Relaxed structures from a DFT study of Cr on W's site beside an adatom of H in free-standing monolayer 2H-WS2

They can include metastable forms and reference structures, such as a clean host or a free molecule. Learned potentials proposed many of the starting structures, and made any amorphous part.

A slab (CrHS72W35, charge -1, net moment 2 μB), relaxed in HSE06:
109
Lattice="18.9535 0 0 -9.4768 16.4142 0 0 0 19" pbc="T T F"
S -7.798 15.447 7.341
S -0.02 1.819 7.411
S 3.159 1.827 7.392
S 6.327 1.824 7.401
S 9.478 1.826 7.421
S 12.623 1.824 7.445
S -1.595 4.548 7.431
S 1.571 4.566 7.405
S 4.737 4.567 7.407
S 7.897 4.567 7.418
S 11.051 4.565 7.431
S 14.203 4.563 7.443
S -3.162 7.289 7.43
S -0.004 7.29 7.423
S 3.157 7.299 7.418
S 6.318 7.306 7.424
S 9.473 7.306 7.431
S 12.63 7.301 7.434
S -4.735 10.022 7.426
S -1.574 10.021 7.422
S 1.584 10.03 7.424
S 4.742 10.041 7.434
S 7.897 10.047 7.444
S 11.048 10.04 7.437
S -6.303 12.744 7.419
S -3.141 12.749 7.41
S 0.012 12.759 7.421
S 3.169 12.772 7.443
S -4.684 15.479 7.382
S -1.559 15.493 7.408
S 1.584 15.499 7.429
S 15.752 1.817 7.467
S 6.328 12.793 7.468
S 9.448 12.79 7.461
S 4.741 15.512 7.462
S 7.955 15.579 7.63
Cr 0.278 0.029 8.836
W -6.26 16.388 8.928
W 1.57 2.741 8.95
W 4.74 2.733 8.952
W 7.892 2.737 8.97
W 11.041 2.741 8.99
W 14.187 2.748 9.012
W 17.316 2.734 8.997
W -3.16 5.474 8.994
W -0.002 5.464 8.978
W 3.153 5.468 8.967
W 6.313 5.474 8.972
W 9.47 5.477 8.984
W 12.624 5.481 8.993
W -4.737 8.206 8.989
W -1.58 8.202 8.983
W 1.578 8.204 8.979
W 4.735 8.207 8.982
W 7.893 8.213 8.99
W 11.052 8.215 8.991
W -6.308 10.936 8.986
W -3.151 10.935 8.979
W 0.003 10.936 8.981
W 3.156 10.94 8.991
W 6.313 10.945 9.004
W 9.478 10.954 9.005
W -7.873 13.67 8.975
W -4.713 13.67 8.963
W -1.571 13.671 8.972
W 1.575 13.676 8.989
W 4.729 13.684 9.02
W -3.14 16.408 8.958
W -0.002 16.412 8.978
W 3.137 16.41 9.006
W 15.711 0.04 9.074
W 7.882 13.675 9.056
S -0.006 1.756 10.473
S 3.156 1.808 10.49
S 6.311 1.82 10.517
S 9.458 1.824 10.537
S 1.577 4.541 10.526
S 4.732 4.549 10.52
S -1.576 4.556 10.549
S 7.886 4.558 10.532
S 11.041 4.567 10.547
S -3.156 7.296 10.548
S 0.001 7.286 10.536
S 3.154 7.284 10.533
S 6.31 7.291 10.539
S 9.471 7.298 10.546
S 12.631 7.304 10.549
S -4.728 10.03 10.544
S -1.575 10.026 10.539
S 1.575 10.022 10.542
S 4.729 10.021 10.549
S -6.292 12.767 10.531
S -3.148 12.762 10.531
S -0.004 12.759 10.54
S -7.855 15.518 10.468
S -4.711 15.496 10.516
S -1.579 15.497 10.529
S 1.554 15.497 10.55
S 12.602 1.831 10.561
S 15.758 1.877 10.59
S 14.2 4.581 10.557
S 7.897 10.03 10.557
S 11.063 10.035 10.552
S 6.295 12.743 10.581
S 3.141 12.757 10.557
S 9.507 12.78 10.564
S 4.668 15.499 10.599
S 7.802 15.497 10.717
H 6.974 14.983 11.659

A slab (CrHS72W35, charge -2, net moment 3 μB), relaxed in HSE06:
109
Lattice="18.9535 0 0 -9.4768 16.4142 0 0 0 19" pbc="T T F"
S -0.013 1.917 7.346
S -7.821 15.442 7.346
S 3.165 1.828 7.383
S 6.328 1.819 7.401
S 9.482 1.82 7.422
S 12.632 1.815 7.446
S -1.596 4.58 7.413
S 1.581 4.607 7.382
S 4.74 4.571 7.4
S 7.9 4.561 7.417
S 11.057 4.557 7.431
S 14.21 4.557 7.438
S -3.163 7.301 7.424
S -0.005 7.313 7.412
S 3.159 7.315 7.411
S 6.318 7.303 7.422
S 9.475 7.297 7.431
S 12.634 7.295 7.432
S -4.736 10.025 7.425
S -1.577 10.033 7.42
S 1.581 10.041 7.422
S 4.738 10.041 7.433
S 7.889 10.033 7.447
S 11.051 10.028 7.439
S -6.308 12.741 7.416
S -3.147 12.755 7.414
S 0.009 12.764 7.423
S 3.17 12.773 7.448
S -4.697 15.48 7.384
S -1.563 15.493 7.412
S 1.587 15.497 7.434
S 15.769 1.804 7.461
S 6.322 12.777 7.464
S 9.448 12.754 7.463
S 4.75 15.501 7.464
S 7.984 15.552 7.66
Cr 0.298 0.17 8.794
W 4.738 2.736 8.944
W 1.588 2.788 8.924
W -6.269 16.396 8.925
W 7.895 2.733 8.969
W 11.048 2.734 8.99
W 14.203 2.74 9.006
W 17.327 2.768 8.972
W -3.157 5.485 8.985
W 0.002 5.487 8.962
W 3.156 5.487 8.958
W 6.314 5.471 8.968
W 9.473 5.469 8.982
W 12.631 5.474 8.99
W -4.736 8.208 8.987
W -1.581 8.214 8.978
W 1.577 8.216 8.973
W 4.733 8.209 8.98
W 7.892 8.201 8.99
W 11.056 8.202 8.991
W -6.305 10.937 8.987
W -3.154 10.939 8.979
W 0 10.943 8.981
W 3.153 10.94 8.992
W 6.3 10.938 9.008
W 9.475 10.931 9.007
W 11.061 13.622 8.975
W -4.724 13.672 8.965
W -1.574 13.673 8.975
W 1.574 13.675 8.993
W 4.734 13.676 9.025
W -3.147 16.404 8.959
W -0.001 16.41 8.981
W 3.147 16.402 9.008
W 15.723 0.023 9.069
W 7.879 13.604 9.07
S 0.007 1.819 10.457
S 3.148 1.819 10.476
S 6.306 1.821 10.512
S 9.462 1.821 10.537
S -1.57 4.575 10.534
S 1.581 4.568 10.514
S 4.729 4.552 10.512
S 7.887 4.554 10.529
S 11.049 4.56 10.544
S 14.212 4.576 10.549
S -3.154 7.303 10.543
S 0.001 7.299 10.529
S 3.152 7.293 10.529
S 6.308 7.284 10.536
S 9.473 7.288 10.544
S 12.637 7.296 10.546
S -4.729 10.03 10.544
S -1.578 10.031 10.539
S 1.571 10.026 10.542
S -6.3 12.766 10.536
S -3.155 12.766 10.531
S -0.008 12.762 10.543
S -7.897 15.511 10.458
S -4.731 15.5 10.516
S -1.584 15.498 10.531
S 12.616 1.827 10.557
S 15.787 1.871 10.572
S 4.721 10.015 10.552
S 7.889 10.012 10.558
S 11.068 10.02 10.551
S 6.282 12.722 10.602
S 9.513 12.737 10.573
S 3.139 12.755 10.559
S 1.558 15.496 10.552
S 4.683 15.495 10.601
S 7.842 15.47 10.686
H 7.02 14.998 11.654

A slab (CrHS72W35, charge +1), relaxed in rev-vdW-DF2:
109
Lattice="19.0394 0 0 -9.5197 16.4886 0 0 0 19" pbc="T T F"
S 3.172 1.831 7.334
S 6.346 1.833 7.327
S 9.52 1.834 7.326
S 12.693 1.833 7.333
S 15.867 1.838 7.328
S -1.579 4.569 7.332
S 1.586 4.574 7.329
S 4.761 4.579 7.326
S 7.933 4.58 7.325
S 11.106 4.58 7.326
S 14.28 4.581 7.328
S -3.172 7.324 7.327
S 0.002 7.326 7.327
S 3.174 7.325 7.327
S 6.348 7.327 7.325
S 9.52 7.328 7.325
S 12.694 7.328 7.325
S -4.762 10.079 7.326
S -1.586 10.076 7.326
S 1.589 10.076 7.327
S 4.762 10.074 7.328
S 7.935 10.076 7.331
S 11.108 10.076 7.327
S -6.352 12.837 7.331
S -3.175 12.827 7.326
S 0.001 12.827 7.327
S 3.176 12.826 7.333
S 6.346 12.821 7.327
S 9.525 12.822 7.326
S -4.766 15.575 7.328
S -1.589 15.575 7.327
S 1.586 15.576 7.329
S 4.757 15.574 7.328
S 0.012 1.77 7.386
S -7.981 15.614 7.386
S 7.996 15.609 7.438
Cr 0.054 0.031 8.932
W 3.176 0.001 8.913
W 6.344 0.003 8.904
W 9.518 0.003 8.903
W 12.69 0 8.91
W 15.822 0.031 8.912
W -1.578 2.738 8.911
W 4.762 2.75 8.906
W 7.933 2.749 8.902
W 1.589 2.75 8.913
W 11.104 2.75 8.904
W 14.28 2.755 8.909
W -3.172 5.492 8.904
W 0.004 5.494 8.905
W 3.175 5.493 8.904
W 6.347 5.496 8.902
W 9.52 5.496 8.901
W 12.692 5.497 8.902
W -4.759 8.245 8.901
W -1.586 8.243 8.901
W 1.588 8.243 8.902
W 4.762 8.241 8.903
W 7.934 8.241 8.903
W 11.107 8.243 8.902
W -6.349 10.996 8.904
W -3.174 10.994 8.901
W 0.001 10.993 8.902
W 3.175 10.99 8.904
W 6.345 10.99 8.908
W 9.526 10.989 8.907
W -4.759 13.745 8.905
W -1.587 13.742 8.902
W 1.586 13.743 8.905
W 4.765 13.743 8.909
W 7.938 13.687 8.911
W -7.938 13.753 8.91
S 8.007 15.614 10.304
S 0.016 1.795 10.451
S 3.18 1.836 10.487
S 6.349 1.834 10.48
S 9.518 1.834 10.48
S 12.687 1.838 10.482
S 15.862 1.85 10.493
S -1.58 4.577 10.481
S 1.588 4.584 10.485
S 4.763 4.582 10.48
S 7.934 4.581 10.478
S 11.105 4.583 10.479
S 14.278 4.588 10.482
S -3.172 7.328 10.477
S 0.001 7.329 10.479
S 3.174 7.326 10.478
S 6.348 7.326 10.479
S 9.521 7.326 10.478
S 12.694 7.329 10.478
S -4.76 10.078 10.477
S -1.587 10.076 10.476
S 1.586 10.075 10.478
S 4.758 10.07 10.481
S 7.935 10.069 10.481
S 11.112 10.071 10.481
S -6.346 12.832 10.481
S -3.172 12.825 10.478
S -0.001 12.825 10.478
S 3.171 12.823 10.479
S 6.338 12.814 10.492
S 9.533 12.811 10.492
S -7.957 15.605 10.451
S -4.756 15.572 10.485
S -1.588 15.574 10.478
S 1.58 15.574 10.482
S 4.746 15.57 10.493
H 8.012 15.617 11.675

A slab (CrHS72W35, net moment 1 μB), relaxed in rev-vdW-DF2:
109
Lattice="19.0394 0 0 -9.5197 16.4886 0 0 0 19" pbc="T T F"
S 3.178 1.835 7.347
S 0.004 1.808 7.371
S 6.354 1.833 7.359
S 9.528 1.833 7.374
S 12.703 1.831 7.393
S 15.866 1.803 7.416
S -1.588 4.564 7.382
S 1.585 4.588 7.354
S 4.765 4.586 7.359
S 7.94 4.584 7.37
S 11.112 4.58 7.382
S 14.283 4.571 7.391
S -3.175 7.323 7.381
S -0.002 7.328 7.37
S 3.175 7.333 7.367
S 6.352 7.335 7.374
S 9.523 7.333 7.382
S 12.693 7.329 7.385
S -4.766 10.078 7.381
S -1.588 10.076 7.374
S 1.59 10.08 7.374
S 4.766 10.085 7.382
S 7.937 10.086 7.393
S 11.1 10.084 7.391
S -6.362 12.831 7.382
S -3.174 12.822 7.37
S 0.005 12.826 7.374
S 3.185 12.831 7.39
S 6.363 12.844 7.417
S 9.495 12.839 7.416
S -7.952 15.588 7.371
S -4.754 15.567 7.354
S -1.581 15.572 7.367
S 1.597 15.574 7.382
S 4.785 15.577 7.417
S 7.997 15.61 7.529
W 3.177 -0.001 8.92
W 6.345 0.001 8.935
W 9.519 0.001 8.948
Cr 0.097 0.056 8.858
W 4.763 2.75 8.928
W 7.934 2.749 8.942
W 1.588 2.752 8.92
W 0.005 5.493 8.943
W 3.174 5.495 8.935
W 6.347 5.497 8.942
W -1.586 8.243 8.95
W 1.587 8.243 8.944
W 4.76 8.243 8.948
W -3.174 10.994 8.95
W 0 10.992 8.949
W -4.76 13.746 8.943
W -1.587 13.741 8.944
W 12.69 0.002 8.97
W 15.858 0 9.03
W 11.107 2.749 8.959
W 14.283 2.746 8.978
W 17.458 2.731 8.965
W -3.168 5.492 8.96
W 9.521 5.497 8.953
W 12.695 5.496 8.961
W -4.758 8.245 8.957
W 7.934 8.245 8.959
W 11.107 8.246 8.961
W -6.348 10.999 8.96
W 3.173 10.992 8.957
W 6.346 10.989 8.97
W 9.52 10.996 8.978
W 1.586 13.74 8.957
W 4.758 13.739 8.984
W 7.929 13.733 9.03
W 11.094 13.754 8.965
S 0.021 1.758 10.452
S 3.173 1.832 10.495
S 6.342 1.833 10.51
S 9.512 1.832 10.525
S 12.685 1.836 10.545
S -1.57 4.575 10.528
S 1.59 4.57 10.511
S 4.758 4.575 10.51
S 7.929 4.578 10.52
S 11.104 4.582 10.533
S 14.283 4.588 10.541
S -3.167 7.329 10.531
S 0.004 7.324 10.52
S 3.171 7.321 10.517
S 6.343 7.322 10.525
S 9.52 7.325 10.533
S 12.696 7.33 10.534
S -4.757 10.081 10.531
S -1.586 10.077 10.524
S 1.583 10.071 10.525
S 4.752 10.065 10.533
S 7.932 10.067 10.545
S 11.115 10.075 10.541
S -6.343 12.841 10.528
S -3.175 12.83 10.52
S -0.006 12.824 10.525
S 3.16 12.817 10.542
S -7.986 15.628 10.452
S -4.767 15.581 10.511
S -1.594 15.575 10.517
S 1.572 15.572 10.533
S 15.875 1.854 10.567
S 6.326 12.795 10.564
S 9.543 12.821 10.567
S 4.724 15.569 10.565
S 7.859 15.53 10.725
H 6.969 15.016 11.653

A slab (CrHS72W35, charge -1, net moment 2 μB), relaxed in rev-vdW-DF2:
109
Lattice="19.0394 0 0 -9.5197 16.4886 0 0 0 19" pbc="T T F"
S -7.868 15.544 7.333
S -0.012 1.802 7.401
S 3.174 1.834 7.367
S 6.355 1.833 7.375
S 9.523 1.835 7.393
S 12.686 1.833 7.416
S 15.835 1.822 7.439
S -1.594 4.563 7.403
S 1.578 4.579 7.381
S 4.759 4.587 7.381
S 7.934 4.589 7.391
S 11.105 4.586 7.404
S 14.273 4.581 7.415
S -3.174 7.321 7.403
S -0.002 7.323 7.396
S 3.173 7.331 7.392
S 6.348 7.341 7.396
S 9.518 7.341 7.404
S 12.69 7.336 7.407
S -4.758 10.072 7.399
S -1.581 10.069 7.395
S 1.593 10.077 7.396
S 4.767 10.09 7.406
S 7.936 10.096 7.417
S 11.099 10.091 7.41
S -6.341 12.816 7.395
S -3.159 12.812 7.384
S 0.012 12.819 7.393
S 3.186 12.833 7.415
S 6.364 12.859 7.442
S 9.493 12.854 7.434
S -4.718 15.555 7.358
S -1.569 15.566 7.382
S 1.594 15.572 7.402
S 4.77 15.582 7.431
S 8.009 15.658 7.6
Cr 0.255 0.018 8.853
W 1.576 2.742 8.945
W 4.761 2.746 8.944
W -6.303 16.467 8.924
W -3.158 16.483 8.949
W 9.519 -0.001 8.967
W 17.408 2.741 8.99
W 7.93 2.75 8.96
W 11.096 2.753 8.979
W 14.259 2.757 9.001
W -3.169 5.494 8.983
W 0 5.487 8.968
W 3.168 5.491 8.958
W 6.342 5.501 8.962
W 9.515 5.503 8.973
W 12.686 5.506 8.982
W -4.757 8.246 8.979
W -1.585 8.241 8.973
W 1.586 8.242 8.968
W 4.758 8.247 8.971
W 7.931 8.253 8.98
W 11.104 8.255 8.981
W -6.339 10.993 8.977
W -3.166 10.989 8.969
W 0.004 10.988 8.97
W 3.172 10.993 8.98
W 6.345 11 8.993
W 9.522 11.008 8.996
W -4.74 13.738 8.954
W -1.579 13.736 8.962
W 1.585 13.74 8.978
W 4.754 13.749 9.009
W -7.919 13.75 8.97
W 7.928 13.751 9.047
W 3.16 16.485 8.993
W 15.795 0.033 9.06
S -0.003 1.752 10.48
S 3.173 1.818 10.505
S 6.34 1.829 10.525
S 9.504 1.833 10.543
S 1.584 4.557 10.534
S 4.755 4.571 10.528
S 7.924 4.58 10.539
S 0.003 7.321 10.543
S 3.17 7.318 10.54
S 6.341 7.326 10.545
S -1.582 10.073 10.545
S 1.584 10.069 10.548
S -6.327 12.836 10.54
S -3.164 12.824 10.538
S -0.004 12.82 10.546
S -7.914 15.607 10.482
S -4.74 15.57 10.526
S -1.587 15.569 10.536
S 12.665 1.839 10.567
S 15.838 1.877 10.597
S -1.577 4.574 10.558
S 11.096 4.588 10.552
S 14.269 4.599 10.563
S -3.169 7.328 10.553
S 9.516 7.333 10.552
S 12.691 7.338 10.555
S -4.751 10.08 10.551
S 4.753 10.07 10.555
S 7.934 10.079 10.564
S 11.114 10.085 10.559
S 3.159 12.817 10.563
S 6.331 12.809 10.586
S 9.55 12.842 10.576
S 1.565 15.57 10.556
S 4.699 15.57 10.604
S 7.86 15.577 10.723
H 7.006 15.039 11.667

A slab (CrHS72W35, charge -2, net moment 3 μB), relaxed in rev-vdW-DF2:
109
Lattice="19.0394 0 0 -9.5197 16.4886 0 0 0 19" pbc="T T F"
S -0.004 1.889 7.341
S -7.886 15.541 7.341
S 3.178 1.835 7.357
S 6.356 1.828 7.374
S 9.529 1.829 7.393
S 12.697 1.825 7.417
S 15.854 1.807 7.435
S -1.594 4.586 7.39
S 1.587 4.615 7.359
S 4.761 4.59 7.374
S 7.938 4.583 7.389
S 11.112 4.579 7.402
S 14.28 4.574 7.411
S -3.174 7.329 7.399
S -0.003 7.341 7.386
S 3.175 7.345 7.384
S 6.349 7.338 7.393
S 9.521 7.334 7.403
S 12.694 7.329 7.404
S -4.76 10.075 7.399
S -1.584 10.078 7.393
S 1.591 10.085 7.394
S 4.762 10.089 7.405
S 7.929 10.084 7.417
S 11.101 10.08 7.411
S -6.345 12.815 7.39
S -3.163 12.816 7.386
S 0.009 12.823 7.393
S 3.187 12.832 7.419
S 6.355 12.842 7.434
S 9.492 12.826 7.435
S -4.73 15.555 7.359
S -1.572 15.565 7.384
S 1.599 15.568 7.405
S 4.779 15.571 7.434
S 8.038 15.633 7.634
Cr 0.271 0.157 8.824
W 4.759 2.748 8.936
W 1.589 2.784 8.92
W 3.17 5.508 8.948
W -6.314 16.473 8.92
W -3.165 16.48 8.948
W 7.933 2.745 8.957
W 11.104 2.746 8.978
W 14.277 2.749 8.996
W 17.426 2.763 8.969
W -3.166 5.502 8.976
W 0.004 5.507 8.955
W 6.344 5.498 8.957
W 9.52 5.497 8.97
W 12.693 5.499 8.979
W -4.757 8.246 8.975
W -1.585 8.249 8.967
W 4.757 8.247 8.968
W 7.93 8.243 8.978
W 11.109 8.243 8.979
W 1.586 8.251 8.962
W -6.338 10.996 8.976
W -3.168 10.991 8.967
W 0.002 10.994 8.969
W 3.169 10.991 8.98
W 6.334 10.995 8.994
W 9.519 10.989 8.996
W -4.749 13.738 8.955
W -1.581 13.736 8.962
W 1.583 13.737 8.98
W 4.759 13.74 9.013
W 11.106 13.71 8.969
W 0.001 16.485 8.968
W 3.169 16.477 8.994
W 15.808 0.015 9.057
W 7.917 13.683 9.057
S 0.016 1.81 10.473
S 3.166 1.828 10.49
S 6.337 1.829 10.518
S 9.509 1.83 10.541
S -1.571 4.587 10.543
S 1.589 4.581 10.523
S 4.753 4.573 10.518
S 7.926 4.576 10.533
S 11.103 4.581 10.548
S -3.166 7.333 10.548
S 0.003 7.331 10.536
S 3.169 7.325 10.535
S 6.339 7.32 10.541
S 9.518 7.325 10.548
S -4.752 10.08 10.548
S -1.584 10.078 10.543
S 1.581 10.072 10.547
S -6.332 12.835 10.543
S -3.169 12.826 10.536
S -0.007 12.822 10.547
S -7.945 15.598 10.472
S -4.758 15.574 10.523
S -1.592 15.57 10.535
S 12.68 1.834 10.562
S 15.867 1.869 10.581
S 14.28 4.593 10.556
S 12.697 7.331 10.551
S 4.747 10.064 10.555
S 7.928 10.064 10.563
S 11.117 10.071 10.556
S 3.157 12.815 10.564
S 6.316 12.787 10.605
S 9.552 12.807 10.581
S 1.57 15.568 10.555
S 4.712 15.565 10.605
S 7.89 15.548 10.701
H 7.03 15.051 11.659
